Relaxed structures from a DFT study of BuNH2 adsorbed on bare RuO2(110)

They can include metastable forms and reference structures, such as a clean host or a free molecule. Learned potentials proposed many of the starting structures, and made any amorphous part.

A slab (C4H11NO72Ru36, net moment 10.2 μB), relaxed in r2SCAN+rVV10 with the first 36 atoms held:
124
Lattice="11.253 0 0 -4.1649 10.4539 0 0 0 30" pbc="T T F"
O 0 0 5
O 8.683 1.742 5
O 6.114 3.484 5
O 3.544 5.227 5
O 0.975 6.969 5
O -1.594 8.711 5
O 2.367 0.725 6.229
Ru 4.341 0.871 6.229
Ru 9.967 0.871 6.229
O 6.316 1.017 6.229
O -0.202 2.467 6.229
Ru 1.772 2.613 6.229
Ru 7.398 2.613 6.229
O 3.747 2.759 6.229
O 8.481 4.21 6.229
Ru -0.797 4.356 6.229
Ru 4.829 4.356 6.229
O 1.177 4.501 6.229
O 5.911 5.952 6.229
Ru 2.26 6.098 6.229
Ru 7.886 6.098 6.229
O -1.392 6.244 6.229
O 3.342 7.694 6.229
Ru -0.31 7.84 6.229
Ru 5.316 7.84 6.229
O 7.29 7.986 6.229
O 0.773 9.436 6.229
Ru -2.879 9.582 6.229
Ru 2.747 9.582 6.229
O 4.721 9.728 6.229
O 0 0 7.457
O 8.683 1.742 7.457
O 6.114 3.484 7.457
O 3.544 5.227 7.457
O 0.975 6.969 7.457
O -1.594 8.711 7.457
O 4.343 0.87 8.101
O 1.775 2.612 8.102
O -0.798 4.357 8.106
O 7.886 6.099 8.103
O 5.316 7.841 8.102
O 2.746 9.584 8.1
Ru 5.628 0 9.327
Ru 3.059 1.742 9.324
Ru 0.486 3.485 9.324
Ru 9.163 5.233 9.335
Ru 6.611 6.964 9.33
Ru 4.031 8.712 9.321
Ru 0.001 -0.001 9.414
O 1.975 0.148 9.377
O 6.709 1.597 9.382
Ru 8.684 1.742 9.415
O -0.594 1.887 9.378
O 4.139 3.339 9.377
Ru 6.112 3.485 9.416
O 8.087 3.631 9.381
O 1.572 5.081 9.378
Ru 3.546 5.228 9.415
O 5.52 5.373 9.375
O -1.001 6.826 9.383
Ru 0.976 6.969 9.414
O 2.95 7.115 9.376
O 7.685 8.565 9.377
Ru -1.595 8.714 9.416
O 0.381 8.858 9.382
O 5.115 10.307 9.378
O 4.343 0.872 10.569
O 1.778 2.614 10.563
O -0.788 4.356 10.555
O 7.869 6.1 10.58
O 5.32 7.836 10.556
O 2.747 9.583 10.569
O 8.682 1.732 11.341
O 6.098 3.484 11.344
O 3.552 5.229 11.345
O 0.99 6.977 11.341
O -1.597 8.729 11.345
O -4.162 10.449 11.344
Ru 4.345 0.874 12.42
Ru 1.776 2.614 12.417
Ru -0.801 4.356 12.418
Ru 5.315 7.845 12.405
Ru 2.746 9.584 12.42
O 8.484 4.223 12.528
Ru 7.898 6.096 12.495
O -1.39 6.234 12.518
O 2.385 0.744 12.63
O 6.306 1.002 12.63
O -0.182 2.477 12.561
Ru 7.402 2.622 12.639
O 3.739 2.742 12.626
O 1.17 4.481 12.587
O 5.919 5.981 12.639
O 3.356 7.713 12.626
Ru -0.309 7.837 12.633
O 7.268 7.981 12.616
O 0.782 9.457 12.628
O 4.709 9.713 12.627
Ru 9.975 0.876 12.657
Ru 4.829 4.364 12.67
Ru 2.263 6.091 12.661
Ru -2.886 9.587 12.665
O 0.005 0.014 13.79
O 8.705 1.774 13.772
O 6.13 3.509 13.78
O 3.539 5.221 13.795
O 0.968 6.954 13.77
O -1.617 8.677 13.785
H -1.241 3.882 14.314
N 8.097 6.191 14.64
H -2.59 7.04 14.748
H -0.561 5.515 14.8
H 7.168 6.408 14.994
H 0.689 2.534 15.064
C -1.172 4.662 15.11
H 1.519 4.085 15.372
H 7.976 4.23 15.354
C 8.654 5.077 15.459
C 0.863 3.324 15.805
C -0.467 3.926 16.249
H 8.641 5.392 16.509
H 1.388 2.865 16.644
H -1.123 3.137 16.629
H -0.305 4.633 17.069

A slab (C4H11NO72Ru36, net moment 10.2 μB), relaxed in r2SCAN+rVV10 with the first 36 atoms held:
124
Lattice="11.253 0 0 -4.1649 10.4539 0 0 0 30" pbc="T T F"
O 0 0 5
O 8.683 1.742 5
O 6.114 3.484 5
O 3.544 5.227 5
O 0.975 6.969 5
O -1.594 8.711 5
O 2.367 0.725 6.229
Ru 4.341 0.871 6.229
Ru 9.967 0.871 6.229
O 6.316 1.017 6.229
O -0.202 2.467 6.229
Ru 1.772 2.613 6.229
Ru 7.398 2.613 6.229
O 3.747 2.759 6.229
O 8.481 4.21 6.229
Ru -0.797 4.356 6.229
Ru 4.829 4.356 6.229
O 1.177 4.501 6.229
O 5.911 5.952 6.229
Ru 2.26 6.098 6.229
Ru 7.886 6.098 6.229
O -1.392 6.244 6.229
O 3.342 7.694 6.229
Ru -0.31 7.84 6.229
Ru 5.316 7.84 6.229
O 7.29 7.986 6.229
O 0.773 9.436 6.229
Ru -2.879 9.582 6.229
Ru 2.747 9.582 6.229
O 4.721 9.728 6.229
O 0 0 7.457
O 8.683 1.742 7.457
O 6.114 3.484 7.457
O 3.544 5.227 7.457
O 0.975 6.969 7.457
O -1.594 8.711 7.457
O 4.345 0.873 8.101
O 1.777 2.615 8.1
O -0.797 4.36 8.104
O 7.888 6.102 8.102
O 5.319 7.843 8.102
O 2.748 9.586 8.1
Ru 5.629 0.002 9.327
Ru 3.059 1.744 9.325
Ru 0.489 3.486 9.321
Ru 9.161 5.235 9.334
Ru 6.613 6.964 9.332
Ru 4.033 8.714 9.32
Ru 0.002 0.002 9.415
O 1.976 0.149 9.375
O 6.711 1.599 9.385
Ru 8.686 1.745 9.416
O -0.593 1.889 9.373
O 4.14 3.341 9.381
Ru 6.114 3.487 9.417
O 8.087 3.633 9.377
O 1.572 5.083 9.381
Ru 3.547 5.23 9.415
O 5.521 5.374 9.372
O -1 6.827 9.386
Ru 0.977 6.972 9.414
O 2.951 7.118 9.373
O 7.686 8.567 9.382
Ru -1.593 8.716 9.418
O 0.382 8.86 9.379
O 5.116 10.31 9.381
O -0.797 4.346 10.547
O 4.343 0.872 10.568
O 1.773 2.611 10.565
O 7.871 6.095 10.585
O 5.321 7.837 10.554
O 2.748 9.584 10.568
O 0.009 0.012 11.347
O 8.693 1.745 11.343
O 6.111 3.496 11.344
O 3.558 5.24 11.344
O 0.994 6.988 11.341
O -1.591 8.738 11.346
Ru 4.347 0.879 12.419
Ru 1.779 2.62 12.419
Ru -0.791 4.369 12.403
Ru 5.317 7.852 12.403
Ru 2.75 9.592 12.419
Ru 7.901 6.105 12.504
O -1.387 6.244 12.511
O 2.388 0.75 12.635
O 6.307 1.01 12.614
O -0.182 2.496 12.614
Ru 7.407 2.625 12.642
O 3.741 2.748 12.616
O 8.504 4.227 12.575
O 1.177 4.492 12.566
O 5.92 5.988 12.641
O 3.36 7.722 12.632
Ru -0.305 7.843 12.639
O 7.271 7.987 12.607
O 0.787 9.464 12.635
O 4.714 9.72 12.615
Ru 9.977 0.883 12.667
Ru 4.831 4.37 12.666
Ru 2.266 6.101 12.662
Ru -2.883 9.593 12.664
O 0.003 0.011 13.793
O 8.691 1.755 13.777
O 6.125 3.507 13.777
O 3.537 5.224 13.791
O 0.97 6.957 13.771
O -1.616 8.679 13.785
H -0.818 4.893 14.388
N 8.036 6.206 14.654
H -2.649 7.045 14.807
H 1.094 3.412 14.977
H 7.091 6.425 14.96
H 8.049 4.157 15.085
C -1.205 4.902 15.429
C 8.54 5.056 15.455
H 10.018 2.777 15.685
H -0.71 5.794 15.832
C 0.783 3.464 16.027
C -0.726 3.639 16.128
H 1.111 2.547 16.518
H 1.321 4.306 16.467
H 8.232 5.193 16.497
H -1.028 3.678 17.18

A slab (C4H11NO72Ru36, net moment 10.2 μB), relaxed in r2SCAN+rVV10 with the first 36 atoms held:
124
Lattice="11.253 0 0 -4.1649 10.4539 0 0 0 30" pbc="T T F"
O 0 0 5
O 8.683 1.742 5
O 6.114 3.484 5
O 3.544 5.227 5
O 0.975 6.969 5
O -1.594 8.711 5
O 2.367 0.725 6.229
Ru 4.341 0.871 6.229
Ru 9.967 0.871 6.229
O 6.316 1.017 6.229
O -0.202 2.467 6.229
Ru 1.772 2.613 6.229
Ru 7.398 2.613 6.229
O 3.747 2.759 6.229
O 8.481 4.21 6.229
Ru -0.797 4.356 6.229
Ru 4.829 4.356 6.229
O 1.177 4.501 6.229
O 5.911 5.952 6.229
Ru 2.26 6.098 6.229
Ru 7.886 6.098 6.229
O -1.392 6.244 6.229
O 3.342 7.694 6.229
Ru -0.31 7.84 6.229
Ru 5.316 7.84 6.229
O 7.29 7.986 6.229
O 0.773 9.436 6.229
Ru -2.879 9.582 6.229
Ru 2.747 9.582 6.229
O 4.721 9.728 6.229
O 0 0 7.457
O 8.683 1.742 7.457
O 6.114 3.484 7.457
O 3.544 5.227 7.457
O 0.975 6.969 7.457
O -1.594 8.711 7.457
O 4.341 0.872 8.1
O 1.774 2.613 8.1
O -0.796 4.356 8.101
O 7.885 6.099 8.104
O 5.318 7.84 8.106
O 2.746 9.584 8.101
Ru 5.627 0.001 9.323
Ru 3.057 1.743 9.327
Ru 0.488 3.484 9.32
Ru 9.161 5.234 9.329
Ru 6.609 6.964 9.337
Ru 4.034 8.709 9.324
Ru 0 0.001 9.415
O 1.975 0.146 9.382
O 6.71 1.595 9.377
Ru 8.684 1.743 9.415
O -0.595 1.889 9.375
O 4.14 3.338 9.382
Ru 6.115 3.483 9.416
O 8.088 3.631 9.375
O 1.569 5.081 9.378
Ru 3.544 5.227 9.415
O 5.52 5.372 9.381
O -1 6.824 9.377
Ru 0.974 6.969 9.414
O 2.948 7.115 9.377
O 7.686 8.565 9.384
Ru -1.592 8.712 9.417
O 0.382 8.858 9.376
O 5.114 10.309 9.378
O 4.342 0.872 10.568
O 1.772 2.613 10.568
O -0.802 4.357 10.553
O 7.892 6.083 10.579
O 5.31 7.847 10.562
O 2.748 9.585 10.561
O -0.001 0.015 11.342
O 8.684 1.746 11.345
O 6.121 3.472 11.343
O 3.537 5.226 11.342
O 0.973 6.972 11.345
O -1.577 8.714 11.345
Ru 4.343 0.874 12.418
Ru 1.775 2.612 12.419
Ru -0.791 4.354 12.401
Ru 5.319 7.838 12.427
Ru 2.744 9.586 12.412
O 5.921 5.962 12.542
Ru 7.881 6.106 12.495
O 7.282 7.984 12.522
O 2.383 0.74 12.625
O 6.304 1.002 12.624
O -0.189 2.487 12.622
O 3.738 2.743 12.623
O 8.507 4.225 12.633
Ru 4.835 4.361 12.639
O 1.168 4.483 12.619
O -1.389 6.219 12.61
O 3.343 7.72 12.594
O 0.784 9.458 12.63
Ru -2.883 9.582 12.633
O 4.702 9.715 12.61
Ru 9.962 0.873 12.667
Ru 7.408 2.615 12.668
Ru 2.26 6.104 12.661
Ru -0.304 7.834 12.665
O 8.683 1.74 13.797
O 6.131 3.504 13.778
O 3.559 5.246 13.771
O 0.98 6.97 13.793
O -1.618 8.675 13.784
O 7.081 10.446 13.771
H 5.094 7.366 14.372
N 7.913 6.29 14.638
H -2.753 7.121 14.766
H 6.46 8.471 14.86
H 8.451 5.492 14.969
C 5.834 7.631 15.168
H 6.102 5.474 15.283
C 6.672 6.388 15.454
H 3.26 6.781 15.896
H 4.457 8.996 16.064
C 4.952 8.061 16.341
H 6.963 6.41 16.511
C 3.915 7.019 16.737
H 4.381 6.085 17.06
H 5.604 8.3 17.188
H 3.296 7.381 17.559

A slab (C4H11NO72Ru36, net moment 3.8 μB), relaxed in rev-vdW-DF2 with the first 36 atoms held:
124
Lattice="11.316 0 0 -4.1882 10.5124 0 0 0 30.168" pbc="T T F"
O 0 0 5.028
O 8.732 1.752 5.028
O 6.148 3.503 5.028
O 3.564 5.256 5.028
O 0.981 7.008 5.028
O -1.603 8.76 5.028
O 2.38 0.729 6.264
Ru 4.365 0.876 6.264
Ru 10.023 0.876 6.264
O 6.351 1.023 6.264
O -0.203 2.481 6.264
Ru 1.782 2.628 6.264
Ru 7.439 2.628 6.264
O 3.768 2.775 6.264
O 8.528 4.234 6.264
Ru -0.802 4.38 6.264
Ru 4.856 4.38 6.264
O 1.184 4.526 6.264
O 5.944 5.985 6.264
Ru 2.273 6.132 6.264
Ru 7.93 6.132 6.264
O -1.4 6.279 6.264
O 3.361 7.737 6.264
Ru -0.312 7.884 6.264
Ru 5.346 7.884 6.264
O 7.331 8.031 6.264
O 0.777 9.489 6.264
Ru -2.895 9.636 6.264
Ru 2.762 9.636 6.264
O 4.747 9.783 6.264
O 0 0 7.499
O 8.732 1.752 7.499
O 6.148 3.503 7.499
O 3.564 5.256 7.499
O 0.981 7.008 7.499
O -1.603 8.76 7.499
O 4.367 0.876 8.157
O 1.786 2.629 8.158
O -0.802 4.38 8.161
O 7.931 6.133 8.159
O 5.344 7.885 8.159
O 2.763 9.639 8.157
Ru 5.66 0 9.375
O 1.98 0.143 9.426
O 6.752 1.614 9.432
Ru 3.077 1.752 9.372
O -0.6 1.89 9.428
O 4.169 3.366 9.429
Ru 0.491 3.505 9.37
O 8.127 3.644 9.43
O 1.583 5.119 9.431
Ru 9.214 5.262 9.376
O 5.546 5.395 9.426
O -1.002 6.87 9.429
Ru 6.646 7.003 9.375
O 2.959 7.149 9.429
O 7.731 8.621 9.426
Ru -1.604 8.763 9.447
Ru 4.053 8.761 9.371
O 0.378 8.9 9.428
O 5.151 10.371 9.431
Ru 0.002 -0.001 9.465
Ru 8.734 1.751 9.451
Ru 6.147 3.505 9.464
Ru 3.565 5.257 9.454
Ru 0.98 7.009 9.463
O 4.371 0.88 10.602
O 1.787 2.626 10.6
O -0.792 4.383 10.589
O 7.911 6.127 10.609
O 5.35 7.881 10.591
O 2.759 9.636 10.605
O 0 0.002 11.401
O 8.735 1.747 11.381
O 6.136 3.509 11.397
O 3.572 5.261 11.389
O 0.995 7.014 11.398
O -1.607 8.777 11.376
Ru 4.372 0.885 12.476
Ru 1.783 2.631 12.48
Ru -0.807 4.39 12.475
Ru 7.942 6.131 12.547
O -1.406 6.278 12.544
Ru 5.348 7.895 12.467
Ru 2.759 9.641 12.482
O 2.406 0.75 12.634
O 6.346 1.006 12.636
O -0.185 2.505 12.595
O 3.751 2.76 12.639
O 8.538 4.249 12.565
O 1.172 4.505 12.607
O 3.381 7.763 12.635
O 7.316 8.016 12.617
O 0.778 9.52 12.632
O 4.73 9.768 12.63
Ru 10.017 0.894 12.696
Ru 7.466 2.625 12.685
Ru 4.849 4.399 12.708
O 5.957 6.027 12.656
Ru 2.276 6.128 12.694
Ru -0.34 7.907 12.683
Ru -2.866 9.622 12.701
O 0.011 0.009 13.749
O 6.171 3.529 13.764
O 3.556 5.253 13.84
O 0.964 7.008 13.757
O 8.755 1.787 13.861
O -1.644 8.694 13.91
H -1.231 3.973 14.37
N 8.145 6.263 14.692
H -2.587 7.117 14.789
H -0.569 5.608 14.926
H 7.213 6.5 15.05
H 0.733 2.639 15.147
C -1.188 4.738 15.199
H 8.011 4.286 15.402
C 8.688 5.144 15.521
H 1.519 4.199 15.557
C 0.852 3.407 15.934
C -0.513 3.967 16.338
H 8.653 5.458 16.58
H -1.173 3.145 16.661
H 1.349 2.92 16.784
H -0.399 4.647 17.199

A slab (C4H11NO72Ru36, net moment 7.9 μB), relaxed in vdW-DF2 with the first 36 atoms held:
124
Lattice="11.6063 0 0 -4.2956 10.7821 0 0 0 30.942" pbc="T T F"
O 0 0 5.157
O 8.956 1.797 5.157
O 6.306 3.593 5.157
O 3.655 5.391 5.157
O 1.006 7.188 5.157
O -1.644 8.985 5.157
O 2.441 0.748 6.425
Ru 4.477 0.898 6.425
Ru 10.28 0.898 6.425
O 6.514 1.049 6.425
O -0.208 2.545 6.425
Ru 1.828 2.695 6.425
Ru 7.63 2.695 6.425
O 3.865 2.846 6.425
O 8.747 4.342 6.425
Ru -0.822 4.493 6.425
Ru 4.981 4.493 6.425
O 1.214 4.642 6.425
O 6.097 6.139 6.425
Ru 2.331 6.29 6.425
Ru 8.134 6.29 6.425
O -1.436 6.44 6.425
O 3.447 7.936 6.425
Ru -0.32 8.086 6.425
Ru 5.483 8.086 6.425
O 7.519 8.237 6.425
O 0.797 9.732 6.425
Ru -2.969 9.883 6.425
Ru 2.833 9.883 6.425
O 4.869 10.034 6.425
O 0 0 7.691
O 8.956 1.797 7.691
O 6.306 3.593 7.691
O 3.655 5.391 7.691
O 1.006 7.188 7.691
O -1.644 8.985 7.691
O 4.48 0.899 8.368
O 1.831 2.695 8.367
O -0.823 4.495 8.37
O 8.135 6.291 8.371
O 5.484 8.088 8.37
O 2.833 9.885 8.367
Ru 5.805 0.001 9.621
Ru 3.156 1.797 9.618
Ru 0.503 3.595 9.612
Ru 9.449 5.399 9.625
Ru 6.82 7.182 9.626
Ru 4.158 8.986 9.614
Ru 0.001 0.001 9.7
O 2.034 0.148 9.671
O 6.924 1.653 9.677
Ru 8.957 1.798 9.7
O -0.616 1.944 9.668
O 4.273 3.449 9.673
Ru 6.305 3.595 9.702
O 8.338 3.742 9.673
O 1.624 5.246 9.672
Ru 3.657 5.393 9.701
O 5.691 5.538 9.67
O -1.029 7.045 9.677
Ru 1.007 7.189 9.701
O 3.04 7.336 9.669
O 7.93 8.839 9.674
Ru -1.645 8.988 9.702
O 0.389 9.132 9.675
O 5.278 10.637 9.672
O 4.48 0.9 10.887
O 1.831 2.696 10.883
O -0.816 4.489 10.868
O 8.121 6.288 10.902
O 5.487 8.083 10.875
O 2.833 9.885 10.888
O 0.002 0.006 11.681
O 8.96 1.796 11.68
O 6.299 3.6 11.682
O 3.661 5.398 11.683
O 1.018 7.195 11.68
O -1.645 9 11.683
Ru 4.481 0.904 12.805
Ru 1.832 2.701 12.803
Ru -0.823 4.501 12.786
Ru 5.482 8.096 12.789
Ru 2.832 9.891 12.808
O 8.761 4.363 12.92
Ru 8.145 6.294 12.89
O -1.434 6.428 12.903
O 2.462 0.777 12.982
Ru 10.287 0.908 13.037
O 6.5 1.035 12.975
O -0.185 2.571 12.955
Ru 7.636 2.706 13.015
O 3.851 2.827 12.979
Ru 4.982 4.504 13.043
O 1.203 4.622 12.955
O 6.107 6.181 12.996
Ru 2.334 6.29 13.039
O 3.467 7.965 12.98
Ru -0.317 8.088 13.013
O 7.492 8.23 12.968
O 0.808 9.761 12.977
Ru -2.974 9.892 13.038
O 4.856 10.016 12.974
O 0.005 0.012 14.172
O 8.969 1.817 14.155
O 6.32 3.622 14.161
O 3.651 5.389 14.178
O 1.003 7.183 14.153
O -1.672 8.952 14.172
H -1.238 4.403 14.877
N 8.274 6.44 15.113
H -2.759 7.281 15.248
H 7.327 6.681 15.407
H 0.621 2.909 15.74
H -0.743 5.889 15.723
H 8.144 4.45 15.809
C -1.349 4.983 15.816
C 8.77 5.32 16.006
H 1.311 4.411 16.386
C 0.638 3.578 16.608
C -0.787 4.074 16.928
H 8.612 5.625 17.046
H 10.154 3.216 17.065
H 1.054 3.015 17.445
H -0.784 4.635 17.87
